Relaxed crystal structures

IrBr2F2 (Cmmm), relaxed in optB86b-vdW:
{"group": "Cmmm", "cell": {"a": 7.066, "b": 6.954, "c": 3.659}, "sites": [["Ir", "2a", 0, 0, 0], ["Br", "4h", 0.2342, 0, 0.5], ["F", "4i", 0, 0.282, 0]]}

PdBr2F (Immm), relaxed in optB86b-vdW:
{"group": "Immm", "cell": {"a": 4.202, "b": 3.664, "c": 11.279}, "sites": [["Pd", "2a", 0, 0, 0], ["F", "2b", 0, 0.5, 0.5], ["Br", "4j", 0.5, 0, 0.3486]]}

PtBr2F (Immm), relaxed in optB86b-vdW:
{"group": "Immm", "cell": {"a": 4.31, "b": 3.688, "c": 11.214}, "sites": [["Pt", "2a", 0, 0, 0], ["F", "2b", 0, 0.5, 0.5], ["Br", "4j", 0.5, 0, 0.3494]]}

YBrF (P4/nmm), relaxed in optB86b-vdW:
{"group": "P4/nmm", "origin": 2, "cell": {"a": 3.633, "c": 8.867}, "sites": [["Y", "2c", 0.25, 0.25, 0.1835], ["F", "2a", 0.75, 0.25, 0], ["Br", "2c", 0.25, 0.25, 0.6564]]}

YBrF (R-3m), relaxed in optB86b-vdW:
{"group": "R-3m", "cell": {"a": 3.986, "c": 28.836}, "sites": [["Y", "6c", 0, 0, 0.1189], ["F", "6c", 0, 0, 0.2015], ["Br", "6c", 0, 0, 0.3877]]}

RuBr2F (Immm), relaxed in optB86b-vdW:
{"group": "Immm", "cell": {"a": 3.995, "b": 3.698, "c": 11.757}, "sites": [["Ru", "2a", 0, 0, 0], ["F", "2b", 0, 0.5, 0.5], ["Br", "4j", 0.5, 0, 0.3568]]}

CsBrF (P4/mmm), relaxed in optB86b-vdW:
{"group": "P4/mmm", "cell": {"a": 4.248, "c": 4.862}, "sites": [["Cs", "1d", 0.5, 0.5, 0.5], ["Br", "1a", 0, 0, 0], ["F", "1b", 0, 0, 0.5]]}

CsBr3F (P4/mmm), relaxed in optB86b-vdW:
{"group": "P4/mmm", "cell": {"a": 4.137, "c": 10.092}, "sites": [["Cs", "1d", 0.5, 0.5, 0.5], ["Br", "1a", 0, 0, 0], ["Br", "2g", 0, 0, 0.2523], ["F", "1b", 0, 0, 0.5]]}

AgBrF (P4/mmm), relaxed in optB86b-vdW:
{"group": "P4/mmm", "cell": {"a": 3.877, "c": 4.172}, "sites": [["Ag", "1a", 0, 0, 0], ["F", "1b", 0, 0, 0.5], ["Br", "1c", 0.5, 0.5, 0]]}

PdBr2F (Immm), relaxed in HSE06+D3:
{"group": "Immm", "cell": {"a": 4.183, "b": 3.585, "c": 11.313}, "sites": [["Pd", "2a", 0, 0, 0], ["F", "2b", 0, 0.5, 0.5], ["Br", "4j", 0.5, 0, 0.3513]]}

Ba2BrF2 (P4/nmm), relaxed in optB86b-vdW:
{"group": "P4/nmm", "origin": 2, "cell": {"a": 4.484, "c": 14.093}, "sites": [["Ba", "2c", 0.25, 0.25, 0.8662], ["Ba", "2c", 0.25, 0.25, 0.3372], ["F", "4f", 0.75, 0.25, 0.2343], ["Br", "2c", 0.25, 0.25, 0.5784]]}

Rb3BrF (P3m1), relaxed in optB86b-vdW:
{"group": "P3m1", "cell": {"a": 4.413, "c": 11.614}, "sites": [["Rb", "1a", 0, 0, 0], ["F", "1b", "1/3", "2/3", 0.1273], ["Rb", "1c", "2/3", "1/3", 0.2557], ["Br", "1a", 0, 0, 0.4439], ["Rb", "1b", "1/3", "2/3", 0.6351]]}

Ba2BrF2 (P4mm), relaxed in optB86b-vdW:
{"group": "P4mm", "cell": {"a": 4.45, "c": 7.308}, "sites": [["Ba", "1a", 0, 0, 0.196], ["Ba", "1b", 0.5, 0.5, 0.7996], ["F", "2c", 0.5, 0, -0.0037], ["Br", "1b", 0.5, 0.5, 0.355]]}

Ca2BrF2 (P4/nmm), relaxed in optB86b-vdW:
{"group": "P4/nmm", "origin": 2, "cell": {"a": 3.872, "c": 13.617}, "sites": [["Ca", "2c", 0.25, 0.25, 0.8876], ["Ca", "2c", 0.25, 0.25, 0.3047], ["F", "4f", 0.75, 0.25, 0.2073], ["Br", "2c", 0.25, 0.25, 0.5958]]}

BaF2 (Fm-3m), relaxed in optB86b-vdW:
{"group": "Fm-3m", "cell": {"a": 6.183}, "sites": [["Ba", "4a", 0, 0, 0], ["F", "8c", 0.25, 0.25, 0.25]]}

Ca2BrF2 (R-3m), relaxed in optB86b-vdW:
{"group": "R-3m", "cell": {"a": 3.91, "c": 48.318}, "sites": [["Ca", "6c", 0, 0, 0.3658], ["Ca", "6c", 0, 0, 0.7644], ["F", "6c", 0, 0, 0.7154], ["F", "6c", 0, 0, 0.4145], ["Br", "6c", 0, 0, 0.1334]]}

Ca2BrF2 (P4/nmm), relaxed in HSE06+D3:
{"group": "P4/nmm", "origin": 2, "cell": {"a": 3.852, "c": 13.413}, "sites": [["Ca", "2c", 0.25, 0.25, 0.886], ["Ca", "2c", 0.25, 0.25, 0.3086], ["F", "4f", 0.75, 0.25, 0.21], ["Br", "2c", 0.25, 0.25, 0.5921]]}

Ca2BrF2 (I4/mmm), relaxed in optB86b-vdW:
{"group": "I4/mmm", "cell": {"a": 3.863, "c": 28.071}, "sites": [["Ca", "4e", 0, 0, 0.0613], ["Ca", "4e", 0, 0, 0.3456], ["F", "8g", 0, 0.5, 0.1071], ["Br", "4e", 0, 0, 0.2029]]}

Ca2BrF2 (P4mm), relaxed in optB86b-vdW:
{"group": "P4mm", "cell": {"a": 3.847, "c": 13.788}, "sites": [["Br", "1b", 0.5, 0.5, 0], ["Ca", "1a", 0, 0, 0.1002], ["F", "2c", 0.5, 0, 0.1967], ["Ca", "1b", 0.5, 0.5, 0.2957], ["F", "2c", 0.5, 0, 0.3934], ["Ca", "1a", 0, 0, 0.4898], ["Ca", "1b", 0.5, 0.5, 0.7112], ["Br", "1a", 0, 0, 0.808]]}
